Relaxed structures: RbKBrI

Films of RbKBrI with (110) faces were cut to different thicknesses. Each has the bulk's composition, and bare surfaces. Indices refer to the conventional cell of the ordered crystal (P4/mmm). The in-plane lattice was held at the bulk's, and all atoms relaxed.

The (110) surface of RbKBrI (P4/mmm), 3.5 Å film, relaxed in r2SCAN (VASP):
4
Lattice="7.1159 0 0 0 6.9975 0 0 0 13" pbc="T T F"
I 0 0 6.5
Rb 3.558 0 6.5
K 0 3.499 6.5
Br 3.558 3.499 6.5

The (110) surface of RbKBrI (P4/mmm), 3.5 Å film, relaxed in PBEsol (VASP):
4
Lattice="7.0339 0 0 0 6.9183 0 0 0 13" pbc="T T F"
I 0 0 6.5
Rb 3.517 0 6.5
K 0 3.459 6.5
Br 3.517 3.459 6.5

The (110) surface of RbKBrI (P4/mmm), 6.9 Å film, relaxed in r2SCAN (VASP):
8
Lattice="7.1159 0 0 0 6.9975 0 0 0 16.4591" pbc="T T F"
I 0 0 6.37
Rb 3.558 0 6.539
Br 3.558 3.499 6.532
K 0 3.499 6.564
K 0 0 9.895
Br 3.558 0 9.927
Rb 3.558 3.499 9.92
I 0 3.499 10.089

The (110) surface of RbKBrI (P4/mmm), 6.9 Å film, relaxed in PBEsol (VASP):
8
Lattice="7.0339 0 0 0 6.9183 0 0 0 16.4591" pbc="T T F"
I 0 0 6.389
Br 3.517 3.459 6.543
Rb 3.517 0 6.573
K 0 3.459 6.587
K 0 0 9.872
Br 3.517 0 9.916
Rb 3.517 3.459 9.886
I 0 3.459 10.07

The (110) surface of RbKBrI (P4/mmm), 10.4 Å film, relaxed in r2SCAN (VASP):
12
Lattice="7.1159 0 0 0 6.9975 0 0 0 19.9182" pbc="T T F"
I 0 0 6.386
K 0 3.499 6.462
Br 3.558 3.499 6.509
Rb 3.558 0 6.552
K 0 0 9.959
Br 3.558 0 9.959
I 0 3.499 9.959
Rb 3.558 3.499 9.959
Rb 3.558 0 13.366
Br 3.558 3.499 13.409
I 0 0 13.533
K 0 3.499 13.456

The (110) surface of RbKBrI (P4/mmm), 10.4 Å film, relaxed in PBEsol (VASP):
12
Lattice="7.0339 0 0 0 6.9183 0 0 0 19.9182" pbc="T T F"
I 0 0 6.421
K 0 3.459 6.505
Br 3.517 3.459 6.547
Rb 3.517 0 6.598
K 0 0 9.959
Br 3.517 0 9.959
I 0 3.459 9.959
Rb 3.517 3.459 9.959
Rb 3.517 0 13.321
K 0 3.459 13.413
Br 3.517 3.459 13.372
I 0 0 13.497

The (110) surface of RbKBrI (P4/mmm), 13.8 Å film, relaxed in r2SCAN (VASP):
16
Lattice="7.1159 0 0 0 6.9975 0 0 0 23.3773" pbc="T T F"
I 0 0 6.33
Rb 3.558 0 6.542
K 0 3.499 6.455
Br 3.558 3.499 6.51
K 0 0 9.888
Br 3.558 0 9.949
I 0 3.499 9.955
Rb 3.558 3.499 9.956
I 0 0 13.422
Rb 3.558 0 13.422
Br 3.558 3.499 13.429
K 0 3.499 13.489
Rb 3.558 3.499 16.836
K 0 0 16.922
Br 3.558 0 16.867
I 0 3.499 17.048

The (110) surface of RbKBrI (P4/mmm), 13.8 Å film, relaxed in PBEsol (VASP):
16
Lattice="7.0339 0 0 0 6.9183 0 0 0 23.3773" pbc="T T F"
I 0 0 6.383
K 0 3.459 6.518
Rb 3.517 0 6.61
Br 3.517 3.459 6.568
K 0 0 9.901
Br 3.517 0 9.97
I 0 3.459 9.978
Rb 3.517 3.459 9.973
I 0 0 13.399
Rb 3.517 0 13.404
Br 3.517 3.459 13.407
K 0 3.459 13.476
Br 3.517 0 16.809
Rb 3.517 3.459 16.767
K 0 0 16.859
I 0 3.459 16.994
